Relaxed point defects in Ag3RhF6 (C2/m)

Each is one defect in a periodic cell, named by the atoms that it adds and removes. Nearby atoms may have rearranged, and its site needn't be the most stable one. Unless it was free, the lattice is the bulk crystal's, which may come from another functional.

One F vacancy (Ag18F35Rh6, charge +1), loosely relaxed in r2SCAN:
59
Lattice="9.7416 0 -0.3079 -1.2937 8.3384 -5.0537 1.2937 8.3384 5.0537" pbc="T T T"
Ag -1.223 8.338 -5.028
Ag 4.823 8.345 -4.26
F 6.922 6.994 -4.22
F 6.922 9.683 -4.216
F 2.003 7.008 -4.049
F 1.992 9.671 -4.041
F 4.726 5.628 -3.065
F 4.726 11.049 -3.065
Rh 6.693 5.659 -2.77
Rh 6.693 11.02 -2.766
Rh 1.703 8.335 -2.608
F 8.664 5.8 -2.479
F 8.665 10.88 -2.479
F 3.593 8.34 -2.22
F 6.485 4.319 -1.322
F 6.492 6.997 -1.327
F 6.491 9.684 -1.322
F 6.492 12.363 -1.324
Ag 8.438 2.779 -1.237
F 1.58 4.118 -1.18
F 1.379 7.008 -1.179
Ag 8.529 8.337 -1.166
F 1.365 9.654 -1.172
F 1.586 12.553 -1.183
Ag 8.436 13.903 -1.238
Ag 3.58 5.568 -1.084
Ag 3.578 11.106 -1.084
Ag 9.721 5.476 -0.289
Ag 9.719 11.216 -0.291
Ag 4.877 2.832 -0.178
Ag 4.879 13.83 -0.178
Ag 4.893 8.338 -0.142
F 8.2 4.028 0.849
Ag 6.18 5.539 0.751
Ag 6.182 11.133 0.753
Ag 1.294 2.779 0.87
F 8.202 6.971 0.9
F 8.213 9.7 0.896
F 8.195 12.647 0.852
Ag 1.295 13.907 0.87
F 3.311 4.202 1
F 3.279 6.887 0.957
Ag 1.276 8.335 0.958
F 3.276 9.792 0.953
F 3.302 12.478 1.006
F 5.992 8.346 1.984
F 1.112 5.522 2.138
F 1.109 11.151 2.137
Rh 7.952 8.339 2.323
Rh 3.083 5.557 2.427
Rh 3.079 11.114 2.427
F 5.048 5.571 2.733
F 9.916 8.332 2.658
F 5.045 11.109 2.733
F 7.694 6.985 3.76
F 7.704 9.699 3.755
F 2.855 6.916 3.87
F 2.853 9.757 3.87
Ag 4.909 8.343 3.991

One Ag vacancy (Ag17F36Rh6, charge -1), loosely relaxed in r2SCAN:
59
Lattice="9.7416 0 -0.3079 -1.2937 8.3384 -5.0537 1.2937 8.3384 5.0537" pbc="T T T"
Ag 4.995 8.347 -4.309
F 6.91 6.829 -4.231
F 6.915 9.858 -4.23
F 2.049 6.991 -4.019
F 2.063 9.679 -4.019
F 4.697 5.521 -3.081
F 4.7 11.154 -3.079
F -0.109 8.35 -2.861
Rh 6.664 5.531 -2.77
Rh 6.666 11.152 -2.764
Rh 1.839 8.336 -2.581
F 8.624 5.531 -2.44
F 8.626 11.154 -2.437
F 3.826 8.327 -2.315
F 6.419 6.908 -1.359
F 6.423 9.771 -1.357
F 6.434 4.214 -1.288
F 6.432 12.467 -1.284
Ag 8.499 2.698 -1.204
F 1.559 4.185 -1.199
Ag 8.478 8.334 -1.25
F 1.562 12.483 -1.204
Ag 8.496 13.997 -1.207
Ag 3.614 5.554 -1.056
F 1.616 7.001 -1.129
F 1.628 9.672 -1.128
Ag 3.62 11.119 -1.052
Ag 4.873 2.737 -0.158
Ag 4.87 8.339 -0.157
Ag 4.87 13.939 -0.156
Ag -0.002 5.551 -0.004
Ag 0.003 11.122 -0.004
Ag 6.122 5.56 0.739
Ag 6.128 11.118 0.742
F 8.118 7.004 0.81
F 8.126 9.675 0.81
Ag 1.244 2.664 0.894
F 8.178 4.194 0.89
Ag 1.262 8.337 0.93
F 8.182 12.489 0.884
Ag 1.242 13.98 0.889
F 3.308 4.21 0.971
F 3.318 6.905 1.041
F 3.323 9.768 1.042
F 3.306 12.466 0.974
F 5.918 8.345 1.998
F 1.113 5.525 2.121
F 1.116 11.148 2.125
Rh 7.906 8.34 2.264
Rh 3.072 5.527 2.449
F 9.853 8.334 2.544
Rh 3.077 11.144 2.451
F 5.04 5.523 2.765
F 5.044 11.156 2.766
F 7.682 6.998 3.704
F 7.693 9.686 3.702
F 2.824 6.82 3.916
F 2.834 9.847 3.915
Ag 4.748 8.327 3.992

One interstitial F atom (Ag18F37Rh6, charge -1), loosely relaxed in r2SCAN:
61
Lattice="9.7416 0 -0.3079 -1.2937 8.3384 -5.0537 1.2937 8.3384 5.0537" pbc="T T T"
Ag 4.865 8.534 -4.3
F 2.264 7.218 -4.123
F 6.562 7.015 -3.944
F 1.826 9.842 -3.947
F 4.755 11.015 -3.201
F 4.488 5.563 -2.991
F -0.186 8.137 -2.977
Rh 6.712 11.042 -2.833
Rh 6.44 5.561 -2.616
Rh 1.735 8.401 -2.606
F 8.648 11.115 -2.452
F 3.682 8.63 -2.256
F 8.386 5.559 -2.185
Ag 8.071 13.889 -1.601
F 6.504 9.574 -1.529
Ag 8.438 2.992 -1.279
F 1.648 4.203 -1.295
F 1.656 6.913 -1.287
Ag 8.44 8.131 -1.276
F 6.298 12.243 -1.3
F 1.753 12.441 -1.255
F 6.231 4.205 -1.164
F 6.225 6.912 -1.156
Ag 3.532 10.976 -1.175
F 1.247 9.556 -1.072
Ag 3.648 5.547 -0.895
Ag 9.634 11.54 -0.314
Ag 9.64 16.273 -0.313
Ag 4.813 2.544 -0.166
Ag 4.812 8.583 -0.17
Ag 5.004 13.899 -0.097
F 9.752 13.911 -0.117
Ag 0.055 5.556 -0.007
F 8.392 1.528 0.668
F 8.384 9.603 0.673
Ag 6.16 10.923 0.768
Ag 1.255 2.998 0.881
Ag 6.174 5.558 0.866
F 8.216 6.916 0.936
Ag 1.255 8.114 0.882
F 3.572 12.22 0.926
F 8.219 4.212 0.952
F 3.464 4.178 1.062
F 3.474 6.928 1.052
F 3.124 9.599 1.114
F 7.854 12.459 1.098
Ag 1.819 13.888 1.479
F 6.047 8.445 1.854
F 1.292 5.56 2.017
F 1.106 11.312 2.068
Rh 8.004 8.413 2.218
Rh 3.027 11.047 2.446
Rh 3.229 5.558 2.487
F 9.939 8.333 2.597
F 4.971 10.819 2.81
F 5.175 5.557 2.912
F 7.799 9.871 3.535
F 7.6 7.197 3.742
F 3.05 7.026 3.786
Ag 4.839 8.474 3.891
F 2.524 9.899 3.979

One interstitial Ag atom (Ag19F36Rh6, charge +1), loosely relaxed in r2SCAN:
61
Lattice="9.7416 0 -0.3079 -1.2937 8.3384 -5.0537 1.2937 8.3384 5.0537" pbc="T T T"
Ag 4.942 8.568 -4.297
F 6.692 6.885 -4.211
F 7.15 9.789 -4.231
F 2.332 7.131 -4.092
F 2.056 9.784 -4.057
F 4.552 5.46 -3.075
F 4.884 11.079 -3.106
F -0.04 8.348 -2.953
Rh 6.844 11.118 -2.77
Rh 6.491 5.556 -2.744
Rh 1.935 8.429 -2.632
F 8.464 5.636 -2.41
F 8.794 11.201 -2.367
F 3.871 8.513 -2.282
Ag 8.09 14.247 -1.659
Ag 8.253 7.968 -1.467
F 6.641 9.745 -1.361
F 6.379 4.21 -1.308
F 6.151 6.87 -1.296
F 1.703 9.828 -1.282
F 6.549 12.46 -1.347
Ag 8.444 2.813 -1.217
F 1.412 4.182 -1.199
F 1.702 7.07 -1.184
F 1.699 12.508 -1.237
Ag 3.741 11.142 -1.085
Ag 3.549 5.445 -1.039
Ag 9.73 9.936 -0.343
Ag 9.744 12.627 -0.275
Ag 9.735 16.353 -0.308
Ag 4.867 2.82 -0.157
Ag 4.86 8.604 -0.166
Ag 4.884 13.708 -0.151
Ag 0.003 5.676 -0.002
Ag 6.189 5.448 0.758
Ag 5.994 11.12 0.764
Ag 1.289 2.807 0.893
F 8.323 4.176 0.875
F 8.051 7.06 0.859
F 8.011 12.502 0.942
F 3.345 4.21 1.016
F 3.577 6.875 1.005
F 3.102 9.747 1.041
F 8.05 9.824 0.952
F 3.192 12.464 1.026
Ag 1.473 7.992 1.136
Ag 1.671 14.259 1.375
F 5.879 8.505 1.942
F 0.945 11.201 2.042
F 1.264 5.658 2.098
Rh 7.815 8.424 2.3
Rh 2.895 11.122 2.448
Rh 3.23 5.559 2.451
F 9.785 8.342 2.638
F 5.169 5.451 2.788
F 4.854 11.072 2.788
F 7.682 9.785 3.719
F 7.42 7.123 3.757
F 3.033 6.894 3.913
F 2.587 9.793 3.908
Ag 4.794 8.56 3.951

One interstitial Rh atom (Ag18F36Rh7, charge +3), loosely relaxed in r2SCAN:
61
Lattice="9.7416 0 -0.3079 -1.2937 8.3384 -5.0537 1.2937 8.3384 5.0537" pbc="T T T"
Ag -0.895 8.143 -4.835
F 7.023 6.828 -4.289
F 7.211 9.582 -3.995
Ag 5.078 8.361 -3.914
F 2.078 9.474 -3.939
F 1.776 6.677 -3.426
F 4.728 5.624 -3.224
F 4.844 10.722 -3.128
Rh 6.779 11.118 -2.862
Rh 6.72 5.497 -2.846
F -0.212 8.538 -2.627
F 8.647 5.366 -2.52
F 8.68 11.571 -2.538
Rh 1.718 8.337 -2.35
F 3.676 8.125 -2.069
F 6.256 12.818 -1.972
F 6.413 4.116 -1.488
Ag 8.405 2.514 -1.425
F 1.387 4.196 -1.419
F 6.635 6.814 -1.392
Ag 8.697 14.079 -1.37
Ag 3.314 5.596 -1.285
F 1.446 12.714 -1.256
F 1.677 9.898 -1.167
F 6.786 10.053 -1.159
Ag 3.709 11.084 -1.177
F 6.106 15.291 -0.957
Ag 8.532 8.263 -0.869
F 1.286 7.255 -0.762
Ag 9.6 10.932 -0.468
Ag 3.76 14.457 -0.418
Ag 9.651 5.423 -0.335
Ag 5.097 8.281 -0.19
Rh 6.078 13.301 -0.073
Ag 4.913 3.064 -0.034
F 8.09 3.849 0.543
F 7.974 12.522 0.633
Ag 6.316 5.544 0.679
Ag 1.245 2.671 0.824
F 3.524 6.794 0.755
F 3.474 12.361 0.803
Ag 1.177 13.561 0.838
F 3.091 4.16 0.889
Ag 6.086 10.746 0.902
F 3.53 9.703 1.01
F 8.251 6.937 1.163
Ag 1.438 8.424 1.322
F 8.276 9.63 1.267
F 1.181 5.933 1.924
F 1.142 11.014 1.855
F 6.001 8.322 2.07
Rh 3.099 5.586 2.246
Rh 3.072 11.133 2.315
F 5.036 5.249 2.572
Rh 7.913 8.247 2.616
F 5.004 11.241 2.785
F 9.847 8.255 3.085
F 3.115 7.057 3.62
F 2.675 9.879 3.801
Ag 4.917 8.89 4.002
F 7.544 9.6 4.031

One interstitial Rh atom (Ag18F36Rh7, charge +1), loosely relaxed in r2SCAN:
61
Lattice="9.7416 0 -0.3079 -1.2937 8.3384 -5.0537 1.2937 8.3384 5.0537" pbc="T T T"
Ag 4.787 8.604 -4.198
F 7.07 9.769 -4.158
F 1.683 7.076 -4.082
F 6.609 6.944 -4.032
F 1.952 9.736 -4.006
F 4.803 10.914 -3.056
F -0.343 8.458 -2.932
F 4.562 5.566 -2.826
Rh 6.761 11.093 -2.728
Rh 1.61 8.384 -2.6
F 8.495 5.549 -2.466
Rh 6.523 5.556 -2.545
F 8.711 11.285 -2.413
F 3.571 8.285 -2.288
Ag 9.205 13.896 -1.755
F 1.693 12.491 -1.466
F 6.621 9.74 -1.292
F 6.283 12.41 -1.301
F 1.323 4.093 -1.191
F 1.315 7.023 -1.192
Ag 8.542 2.811 -1.119
F 6.403 4.2 -1.143
Ag 3.226 5.563 -1.05
F 6.409 6.914 -1.142
Ag 8.545 8.296 -1.122
F 1.455 9.68 -1.101
Ag 3.55 11.006 -1.11
Ag 9.528 5.552 -0.392
Ag 4.872 2.552 -0.287
Ag 4.874 8.564 -0.288
Rh 7.162 13.896 -0.275
Ag 0.029 11.358 0.009
Ag 0.028 16.439 0.005
Ag 4.536 13.892 0.209
Ag 6.08 10.848 0.848
Ag 1.098 13.899 0.83
Ag 1.374 2.888 0.927
F 8.216 4.127 0.926
F 3.751 4.176 0.885
Ag 6.251 5.561 0.92
F 3.745 6.949 0.887
F 8.222 6.986 0.927
Ag 1.371 8.23 0.925
F 8.368 9.679 0.891
F 3.243 9.72 1.045
F 2.973 12.381 0.975
F 7.895 12.507 1.022
F 1.56 5.56 1.476
F 6.096 8.538 1.994
F 0.951 10.996 2.126
Rh 3.405 5.56 2.257
Rh 8.054 8.36 2.325
Rh 2.904 11.07 2.453
F 10.003 8.17 2.641
F 4.867 11.171 2.76
F 5.244 5.562 2.993
F 2.984 6.964 3.592
F 7.576 7.045 3.755
F 7.909 9.713 3.762
Ag 4.847 8.447 3.942
F 2.757 9.775 3.955

One interstitial Rh atom (Ag18F36Rh7, charge +2, atomic moments summing to 3 μB), loosely relaxed in r2SCAN:
61
Lattice="9.7416 0 -0.3079 -1.2937 8.3384 -5.0537 1.2937 8.3384 5.0537" pbc="T T T"
Ag -0.891 8.027 -4.771
F 6.909 6.81 -4.278
Ag 4.966 8.303 -4.052
F 7.164 9.538 -4.085
F 2.149 9.535 -3.985
F 1.432 6.843 -3.521
F 4.642 5.508 -3.103
F 4.847 10.592 -3.044
Rh 6.776 11.055 -2.9
Rh 6.653 5.456 -2.843
F -0.201 8.87 -2.603
F 8.659 11.61 -2.616
F 8.575 5.463 -2.52
Rh 1.71 8.433 -2.371
F 3.639 7.958 -2.175
F 6.321 12.699 -1.938
F 6.392 4.033 -1.523
Ag 8.424 2.483 -1.448
F 1.353 4.259 -1.39
F 6.447 6.761 -1.377
Ag 8.657 14.018 -1.393
F 1.4 12.717 -1.255
Ag 3.292 5.636 -1.181
F 1.924 9.96 -1.151
F 6.863 10.012 -1.179
Ag 3.811 11.299 -1.109
F 6.136 15.188 -1.067
Ag 8.464 8.095 -0.975
F 1.211 7.352 -0.773
Ag 9.64 10.761 -0.568
Ag 9.662 5.351 -0.278
Ag 5.005 8.474 -0.332
Ag 3.882 14.705 -0.292
Ag 4.983 3.061 0.045
Rh 5.996 13.132 -0.001
F 7.988 3.808 0.522
Ag 6.247 5.585 0.727
F 8.126 12.471 0.672
Ag 1.302 2.641 0.824
F 3.61 6.857 0.824
Ag 1.088 13.52 0.827
F 3.133 4.194 0.925
F 3.486 12.489 0.871
F 8.288 6.837 1.122
F 3.601 9.782 1.06
Ag 6.247 10.625 1.076
F 8.384 9.545 1.194
Ag 1.508 8.469 1.347
F 1.163 11.084 1.834
F 1.222 5.983 1.928
F 6.031 8.227 1.974
Rh 3.134 5.621 2.299
Rh 3.085 11.201 2.344
Rh 7.939 8.177 2.553
F 5.056 5.238 2.688
F 5.009 11.298 2.862
F 9.866 8.226 3.087
F 3.132 7.1 3.652
F 2.651 9.91 3.79
Ag 4.907 8.969 3.89
F 7.521 9.56 3.935

F in place of one Ag atom (Ag17F37Rh6, charge -2), loosely relaxed in r2SCAN:
60
Lattice="9.7416 0 -0.3079 -1.2937 8.3384 -5.0537 1.2937 8.3384 5.0537" pbc="T T T"
Ag 8.418 8.34 -5.333
F 2.289 6.94 -4.063
F 6.888 6.942 -4.109
Ag 4.898 8.34 -4.142
F 2.286 9.737 -4.064
F 6.885 9.737 -4.114
F 0.104 8.337 -3.247
F 4.732 5.429 -3.13
F 4.73 11.253 -3.132
Rh 6.701 5.446 -2.82
Rh 6.699 11.232 -2.824
Rh 1.987 8.339 -2.664
F 8.651 5.445 -2.504
F 8.648 11.23 -2.505
F 3.904 8.341 -2.092
F 6.523 3.952 -1.557
F 6.524 12.726 -1.559
F 1.73 6.88 -1.362
F 1.728 9.797 -1.362
Ag 8.476 2.573 -1.275
Ag 8.478 14.104 -1.272
F 6.313 6.575 -1.24
F 6.307 10.104 -1.243
F 1.335 4.014 -1.105
Ag 3.538 5.45 -1.111
Ag 3.537 11.226 -1.113
F 1.333 12.662 -1.105
F 9.393 8.335 -0.564
Ag 9.547 6.046 -0.38
Ag 9.544 10.627 -0.381
Ag 4.853 3.104 -0.167
Ag 4.855 13.571 -0.166
Ag 5.134 8.338 -0.116
F 8.365 4.035 0.636
F 8.363 12.643 0.637
Ag 6.185 5.405 0.803
Ag 6.189 11.274 0.802
Ag 1.285 2.57 0.889
Ag 1.287 14.107 0.889
F 3.433 6.813 0.952
Ag 1.473 8.339 0.99
F 3.434 9.865 0.95
F 3.14 4.124 1.089
F 3.141 12.553 1.088
F 7.957 6.839 1.248
F 7.953 9.829 1.242
F 1.092 5.754 2.055
F 5.831 8.333 2.071
F 1.092 10.92 2.055
Rh 3.023 5.562 2.441
Rh 3.024 11.117 2.441
Rh 7.767 8.335 2.51
F 4.972 5.386 2.799
F 9.728 8.337 2.843
F 4.973 11.292 2.796
F 2.885 6.979 3.816
F 2.887 9.698 3.815
F 7.509 6.982 3.957
F 7.507 9.694 3.952
Ag 4.878 8.337 4.101

Ag in place of one Rh atom (Ag19F36Rh5, charge -2), loosely relaxed in r2SCAN:
60
Lattice="9.7416 0 -0.3079 -1.2937 8.3384 -5.0537 1.2937 8.3384 5.0537" pbc="T T T"
F 7.285 9.573 -4.492
F 6.743 6.858 -4.157
Ag 5.089 8.69 -4.179
F 1.844 6.867 -3.993
F 1.864 9.617 -4.048
F 4.37 11.095 -3.211
F 4.691 5.456 -2.983
Rh 6.663 5.487 -2.756
F -0.183 8.235 -2.79
Ag 6.657 11.131 -2.767
Rh 1.79 8.26 -2.605
F 8.635 5.466 -2.534
F 3.764 8.218 -2.417
F 8.945 11.135 -2.313
F 6.482 4.131 -1.321
F 6.575 6.836 -1.337
Ag 8.244 8.677 -1.324
Ag 8.235 13.547 -1.334
Ag 8.546 2.771 -1.229
F 1.448 4.12 -1.19
F 1.735 6.878 -1.207
F 1.725 9.623 -1.168
F 1.712 12.617 -1.164
Ag 3.604 5.369 -1.025
F 6.062 9.571 -1.041
Ag 3.79 11.125 -1.026
F 6.035 12.664 -1.024
Ag 9.721 16.139 -0.363
Ag 4.773 2.797 -0.17
Ag -0.013 6.075 -0.056
Ag 4.888 7.832 -0.105
Ag 4.896 14.436 -0.099
Ag 0.094 11.1 0.009
F 8.563 4.327 0.557
Ag 6.07 11.119 0.753
F 8.144 12.487 0.842
Ag 1.082 2.773 0.863
Ag 6.377 5.224 0.857
F 8.05 7.055 0.884
Ag 1.274 8.528 0.871
F 8.132 9.764 0.86
Ag 1.273 13.691 0.872
F 3.143 4.277 1.011
F 3.432 9.774 1.026
F 3.444 12.451 1.023
F 3.144 7.019 1.05
F 1.149 11.128 2.021
F 5.984 8.421 2.071
F 1.109 5.684 2.264
Rh 7.957 8.412 2.298
Rh 3.083 5.641 2.449
Rh 3.086 11.116 2.446
F 9.929 8.45 2.523
F 5.057 5.654 2.63
F 5.024 11.106 2.867
F 7.877 7.04 3.699
F 3.034 7.027 3.843
F 7.762 9.748 3.75
F 2.728 9.782 3.869
Ag 4.897 8.541 4.027

Rh in place of one F atom (Ag18F35Rh7, charge +2, atomic moments summing to 2 μB), loosely relaxed in r2SCAN:
60
Lattice="9.7416 0 -0.3079 -1.2937 8.3384 -5.0537 1.2937 8.3384 5.0537" pbc="T T T"
Ag 4.761 8.392 -4.501
F 2.109 7.007 -4.181
F 2.348 9.65 -4.209
F 6.865 9.656 -4.019
F 0 8.51 -3.297
F 4.676 5.43 -3.037
F 4.754 11.052 -2.911
Rh 6.63 5.679 -2.779
Rh 1.921 8.37 -2.763
F 8.599 5.854 -2.542
Rh 6.689 10.964 -2.547
F 3.838 8.259 -2.274
F 8.649 10.958 -2.23
F 6.261 7.298 -1.628
Ag 8.983 8.023 -1.497
F 1.479 7.038 -1.346
F 1.676 9.716 -1.306
F 6.622 4.506 -1.172
F 6.479 12.374 -1.159
Ag 8.436 13.891 -1.237
Ag 8.454 2.764 -1.077
F 1.529 4.195 -1.058
Ag 3.536 5.494 -1.063
F 1.881 12.521 -1.108
Rh 6.639 9.276 -0.955
Ag 3.746 10.961 -0.87
Ag 9.684 5.418 -0.211
Ag 4.936 13.98 -0.225
Ag 5.108 2.913 -0.11
Ag 4.441 8.081 -0.012
Ag 0.132 11.416 0.067
F 8.04 7.062 0.581
F 8.039 9.783 0.561
Ag 1.183 8.603 0.727
F 7.938 15.153 0.66
Ag 6.148 5.512 0.848
Ag 1.433 13.9 0.937
F 3.423 4.186 1.049
F 2.873 6.816 0.999
Ag 6.01 11.33 0.973
Ag 1.423 2.723 1.102
F 8.203 4.049 1.065
F 3.46 12.427 1.138
F 8.178 12.457 1.117
F 3.259 9.763 1.194
F 5.905 8.484 1.779
Rh 7.879 8.401 2.057
F 1.113 5.156 2.231
F 1.089 11.239 2.232
F 9.834 8.323 2.355
Rh 3.053 5.508 2.477
Rh 3.039 11.15 2.602
F 5.003 5.864 2.715
F 4.988 11.051 2.997
F 7.708 7.04 3.458
F 7.759 9.732 3.53
Ag 4.72 8.368 3.822
F 2.709 6.857 3.894
F 2.668 9.864 4.063
Ag 10.807 8.291 4.578
